Relaxed surfaces of Fe5Si3 (I4/mcm)

Miller indices refer to the conventional cell with roughly a = 8.7 Å, c = 4.5 Å. A slab's termination, or an adsorbate's site, needn't be the most stable one. Unless it was free, the lattice is the bulk crystal's, which may come from another functional.

A (101) slab (60 Fe and 36 Si atoms), relaxed in PBEsol:
96
Lattice="6.6051 0 0 1.5654 13.0555 0 0 0 25.6359" pbc="T T F"
Fe 3.239 0.151 7.336
Fe 4.022 6.679 7.336
Si 1.05 1.01 7.479
Si 1.832 7.537 7.479
Si 7.076 4.298 7.676
Fe 4.743 4.407 7.692
Si 7.859 10.826 7.676
Fe 5.525 10.935 7.692
Fe 2.343 2.924 7.865
Fe 3.126 9.452 7.865
Fe 6.381 6.511 8.036
Fe 7.164 13.039 8.036
Si 4.447 1.999 8.061
Si 5.23 8.527 8.061
Fe 2.386 5.349 8.519
Fe 3.168 11.876 8.519
Fe 6.476 2.471 9.047
Fe 7.259 8.999 9.047
Si 4.434 5.858 9.575
Si 5.217 12.386 9.575
Si 0.412 0.353 9.742
Fe 2.484 1.33 9.704
Fe 4.076 3.587 9.745
Si 1.195 6.881 9.742
Fe 3.267 7.857 9.704
Fe 4.859 10.115 9.745
Fe 6.498 4.87 9.982
Fe 7.281 11.398 9.982
Si 1.715 3.474 10.163
Si 2.498 10.001 10.163
Fe 4.858 1.05 10.504
Fe 5.641 7.578 10.504
Fe 2.497 5.454 11.129
Fe 3.28 11.982 11.129
Si 5.633 3.029 11.439
Si 6.416 9.557 11.439
Fe 0.856 1.624 11.693
Fe 1.639 8.152 11.693
Fe 3.311 2.914 11.802
Si 6.994 6.188 11.804
Fe 4.094 9.441 11.802
Si 7.777 12.716 11.804
Fe 4.863 5.175 11.951
Fe 5.646 11.702 11.951
Si 2.911 0.629 12.153
Si 3.694 7.157 12.153
Fe 0.85 3.98 12.524
Fe 1.633 10.508 12.524
Fe 4.972 1.151 13.112
Fe 5.755 7.679 13.112
Si 2.912 4.502 13.483
Si 3.694 11.03 13.483
Fe 1.742 6.485 13.685
Fe 2.525 13.012 13.685
Fe 2.511 2.218 13.834
Si 6.216 5.471 13.832
Fe 3.294 8.746 13.834
Si 6.999 11.999 13.832
Fe 4.966 3.507 13.943
Fe 5.749 10.035 13.943
Si 6.795 2.102 14.197
Si 7.577 8.63 14.197
Fe 4.108 6.205 14.507
Fe 4.891 12.733 14.507
Fe 0.964 4.082 15.132
Fe 1.747 10.609 15.132
Si 4.107 1.658 15.473
Si 4.89 8.186 15.473
Fe 5.929 0.262 15.654
Fe 6.712 6.79 15.654
Fe 1.746 1.545 15.891
Fe 3.339 3.802 15.932
Si 5.41 4.778 15.894
Fe 2.529 8.072 15.891
Fe 4.121 10.33 15.932
Si 6.193 11.306 15.894
Si 2.171 5.801 16.061
Si 2.954 12.329 16.061
Fe 5.951 2.66 16.589
Fe 6.734 9.188 16.589
Fe 4.22 6.311 17.117
Fe 5.002 12.838 17.117
Si 1.376 3.132 17.575
Fe 6.829 5.148 17.6
Si 2.158 9.66 17.575
Fe 7.611 11.676 17.6
Fe 3.479 2.208 17.771
Fe 4.262 8.735 17.771
Fe 1.08 0.725 17.944
Fe 1.863 7.252 17.944
Si 5.352 0.833 17.96
Si 6.134 7.361 17.96
Si 4.773 4.122 18.156
Si 5.556 10.65 18.156
Fe 2.584 4.98 18.3
Fe 3.366 11.508 18.3

A (112) slab (60 Fe and 36 Si atoms), relaxed in PBEsol:
96
Lattice="6.6051 0 0 0 12.3377 0 0 0 27.5799" pbc="T T F"
Si 1.89 3.084 7.439
Fe 4.281 3.084 7.406
Fe 6.482 1.911 7.487
Fe 6.482 4.258 7.487
Fe 2.391 0.992 8.229
Fe 2.391 5.177 8.229
Si 0.38 6.395 8.248
Si 0.38 12.111 8.248
Si 3.531 7.163 8.65
Si 3.531 11.344 8.65
Fe 4.838 0.897 8.936
Fe 4.838 5.272 8.936
Fe 5.653 7.977 9.322
Fe 5.653 10.53 9.322
Si 5.549 3.084 9.42
Fe 3.234 3.084 9.469
Fe 3.368 9.253 9.464
Fe 0.837 1.834 9.902
Fe 0.837 4.335 9.902
Si 0.904 9.253 9.852
Fe 1.675 7.107 10.139
Fe 1.675 11.4 10.139
Si 6.216 0.003 10.539
Si 6.216 6.165 10.539
Si 2.88 1.02 10.638
Si 2.88 5.148 10.638
Fe 4.057 7.06 11.076
Fe 4.057 11.446 11.076
Si 4.842 9.253 11.305
Fe 4.927 1.821 11.388
Fe 4.927 4.348 11.388
Fe 2.513 9.253 11.583
Fe 2.499 3.084 11.667
Fe 0.064 8.009 11.985
Fe 0.064 10.497 11.985
Si 0.169 3.084 12.054
Fe 0.932 0.898 12.305
Fe 0.932 5.271 12.305
Si 5.434 0.001 12.719
Si 5.434 6.168 12.719
Si 2.127 7.212 12.69
Si 2.127 11.294 12.69
Fe 3.29 0.891 13.179
Fe 3.29 5.278 13.179
Si 4.058 3.084 13.427
Fe 4.18 8.008 13.467
Fe 4.18 10.498 13.467
Fe 1.73 3.084 13.813
Fe 1.745 9.253 13.767
Fe 5.9 1.839 14.113
Fe 5.9 4.329 14.113
Si 6.021 9.253 14.153
Fe 0.184 7.059 14.4
Fe 0.184 11.447 14.4
Si 4.646 -0.001 14.861
Si 1.347 1.043 14.89
Si 1.347 5.125 14.89
Si 4.646 6.17 14.861
Fe 2.543 7.067 15.274
Fe 2.543 11.44 15.274
Si 3.306 9.253 15.526
Fe 3.411 1.84 15.595
Fe 3.411 4.329 15.595
Fe 0.975 9.253 15.913
Fe 0.962 3.084 15.997
Fe 5.152 7.99 16.192
Fe 5.152 10.517 16.192
Si 5.238 3.084 16.275
Fe 6.023 0.892 16.504
Fe 6.023 5.277 16.504
Si 0.594 7.189 16.942
Si 0.594 11.317 16.942
Si 3.864 6.172 17.041
Si 3.864 12.334 17.041
Fe 1.8 0.938 17.442
Fe 1.8 5.231 17.442
Si 2.57 3.084 17.728
Fe 2.637 8.003 17.678
Fe 2.637 10.503 17.678
Fe 0.106 3.084 18.116
Fe 0.24 9.253 18.111
Si 4.53 9.253 18.16
Fe 4.427 1.808 18.258
Fe 4.427 4.361 18.258
Fe 5.242 7.065 18.643
Fe 5.242 11.441 18.643
Si 6.548 0.994 18.93
Si 6.548 5.175 18.93
Si 3.095 0.226 19.332
Si 3.095 5.943 19.332
Fe 1.083 7.161 19.351
Fe 1.083 11.346 19.351
Fe 3.599 8.08 20.093
Si 1.585 9.253 20.141
Fe 3.599 10.427 20.093
Fe 5.799 9.253 20.175

A (110) slab (40 Fe and 24 Si atoms), relaxed in PBEsol:
64
Lattice="6.6051 0 0 -3.1308 8.539 0 0 0 26.4777" pbc="T T F"
Si 6.161 1.014 7.056
Si 5.325 3.253 7.074
Si 2.898 1.063 8.023
Fe 0.935 2.767 8.048
Si 1.354 5.331 7.971
Fe 3.208 3.567 8.064
Fe -0.477 7.086 8.1
Fe 1.712 7.916 8.061
Fe 0.86 0.306 8.856
Fe 4.913 1.808 8.938
Fe -0.694 4.601 8.862
Fe 3.371 6.069 8.897
Fe 1.722 4.274 10.142
Fe 0.947 6.388 10.149
Fe 3.293 0.008 10.181
Fe 2.518 2.126 10.168
Si 0.179 2.479 10.178
Si 4.068 3.927 10.156
Si -1.395 6.763 10.156
Si 2.509 8.17 10.165
Fe 0.854 0.304 11.386
Fe 4.962 1.822 11.415
Fe -0.714 4.59 11.382
Fe 3.401 6.086 11.386
Si 2.906 1.073 12.215
Si 1.344 5.329 12.201
Fe 3.309 3.642 12.34
Fe -0.62 7.034 12.334
Fe 1.752 7.898 12.345
Fe 0.943 2.769 12.353
Si -0.39 1.067 13.238
Si -1.173 3.205 13.237
Si 4.647 5.334 13.24
Si 3.864 7.472 13.239
Fe 1.722 0.641 14.133
Fe 4.095 1.505 14.144
Fe 0.165 4.897 14.138
Fe 2.531 5.77 14.124
Si 2.13 3.21 14.277
Si 0.569 7.466 14.263
Fe 0.073 2.453 15.091
Fe 4.189 3.949 15.096
Fe -1.488 6.717 15.063
Fe 2.62 8.235 15.092
Si 0.966 0.369 16.312
Si 4.869 1.775 16.322
Fe 2.527 2.151 16.329
Fe 1.752 4.265 16.336
Si -0.594 4.612 16.322
Si 3.296 6.06 16.3
Fe 0.956 6.413 16.309
Fe 0.181 8.531 16.296
Fe -1.438 6.731 17.539
Fe 0.104 2.47 17.581
Fe 4.168 3.938 17.615
Fe 2.614 8.233 17.622
Fe 1.763 0.623 18.416
Fe 3.951 1.453 18.378
Fe 0.267 4.973 18.414
Fe 2.54 5.772 18.429
Si 2.121 3.209 18.506
Si 0.576 7.476 18.455
Si -1.85 5.286 19.403
Si -2.687 7.525 19.421

A (100) slab (60 Fe and 36 Si atoms), relaxed in PBEsol with the first 32 atoms held:
96
Lattice="4.5474 0 0 0 17.4943 0 0 0 26.7785" pbc="T T F"
Fe 0 5.02 11.444
Fe 0 13.767 11.444
Fe 2.274 3.707 11.454
Fe 2.274 12.454 11.454
Fe 0 0.644 11.933
Fe 2.274 8.078 11.944
Fe 0 9.391 11.933
Fe 2.274 16.825 11.944
Si 0 2.911 12.426
Si 2.274 5.818 12.429
Si 0 11.659 12.426
Si 2.274 14.565 12.429
Fe 2.274 1.944 13.227
Fe 0 6.807 13.221
Fe 2.274 10.691 13.227
Fe 0 15.554 13.221
Si 1.137 0 13.881
Si 3.411 0 13.881
Fe 1.135 4.374 13.881
Fe 3.412 4.374 13.881
Si 1.137 8.747 13.881
Si 3.411 8.747 13.881
Fe 1.135 13.121 13.881
Fe 3.412 13.121 13.881
Fe 0 1.94 14.54
Fe 2.274 6.803 14.534
Fe 0 10.687 14.54
Fe 2.274 15.55 14.534
Si 2.274 2.93 15.332
Si 0 5.836 15.335
Si 2.274 11.677 15.332
Si 0 14.583 15.335
Fe 2.274 0.699 7.315
Fe 0 8.051 7.308
Fe 2.274 9.446 7.315
Fe 0 16.798 7.308
Fe 2.274 4.995 7.648
Fe 2.274 13.742 7.648
Fe 0 3.817 7.654
Fe 0 12.564 7.654
Si 0 1.526 7.92
Si 2.274 7.237 7.939
Si 0 10.273 7.92
Si 2.274 15.984 7.939
Fe 2.274 2.382 8.84
Fe 0 6.277 8.757
Fe 2.274 11.129 8.84
Fe 0 15.024 8.757
Si 1.142 4.339 9.529
Si 3.405 4.339 9.529
Fe 1.135 8.733 9.505
Fe 3.412 8.733 9.505
Si 1.142 13.086 9.529
Si 3.405 13.086 9.529
Fe 1.135 17.48 9.505
Fe 3.412 17.48 9.505
Fe 0 2.373 10.153
Fe 2.274 6.32 10.165
Fe 0 11.12 10.153
Fe 2.274 15.067 10.165
Si 0 7.273 10.944
Si 0 16.02 10.944
Si 2.274 1.442 10.972
Si 2.274 10.189 10.972
Fe 2.274 0.679 15.81
Fe 0 8.1 15.826
Fe 2.274 9.426 15.81
Fe 0 16.848 15.826
Fe 0 3.76 16.396
Fe 2.274 5.011 16.401
Fe 0 12.508 16.396
Fe 2.274 13.758 16.401
Si 0 1.485 16.772
Si 2.274 7.296 16.762
Si 0 10.232 16.772
Si 2.274 16.043 16.762
Fe 2.274 2.525 17.562
Fe 0 6.272 17.558
Fe 2.274 11.273 17.562
Fe 0 15.019 17.558
Fe 1.138 0.015 18.226
Fe 3.41 0.015 18.226
Fe 1.138 8.762 18.226
Fe 3.41 8.762 18.226
Si 1.136 4.401 18.55
Si 3.411 4.401 18.55
Si 1.136 13.148 18.55
Si 3.411 13.148 18.55
Fe 0 2.316 18.865
Fe 2.274 6.479 18.874
Fe 0 11.063 18.865
Fe 2.274 15.226 18.874
Si 2.274 1.553 19.603
Si 0 7.231 19.613
Si 2.274 10.3 19.603
Si 0 15.979 19.613
